Relaxed crystal structures

Sc3GaO6 (R-3), relaxed in r2SCAN+rVV10:
{"group": "R-3", "cell": {"a": 8.755, "c": 10.199}, "sites": [["Sc", "18f", 0.0422, 0.2674, 0.2055], ["Ga", "3a", 0, 0, 0], ["Ga", "3b", 0, 0, 0.5], ["O", "18f", 0.0249, 0.2074, 0.4005], ["O", "18f", 0.0273, 0.1869, 0.8792]]}

Y3GaO6 (R-3), relaxed in r2SCAN+rVV10:
{"group": "R-3", "cell": {"a": 9.325, "c": 10.635}, "sites": [["Y", "18f", 0.0424, 0.2679, 0.202], ["Ga", "3a", 0, 0, 0], ["Ga", "3b", 0, 0, 0.5], ["O", "18f", 0.0281, 0.2008, 0.4026], ["O", "18f", 0.0279, 0.1841, 0.8871]]}

Sc3InO6 (R-3), relaxed in r2SCAN+rVV10:
{"group": "R-3", "cell": {"a": 8.944, "c": 10.558}, "sites": [["Sc", "18f", 0.0395, 0.2655, 0.2091], ["In", "3a", 0, 0, 0], ["In", "3b", 0, 0, 0.5], ["O", "18f", 0.0213, 0.2193, 0.3993], ["O", "18f", 0.0274, 0.1895, 0.8665]]}

Y3AlO6 (R-3), relaxed in r2SCAN+rVV10:
{"group": "R-3", "cell": {"a": 9.229, "c": 10.536}, "sites": [["Y", "18f", 0.042, 0.2683, 0.202], ["Al", "3a", 0, 0, 0], ["Al", "3b", 0, 0, 0.5], ["O", "18f", 0.0282, 0.1952, 0.4031], ["O", "18f", 0.0274, 0.1811, 0.8913]]}
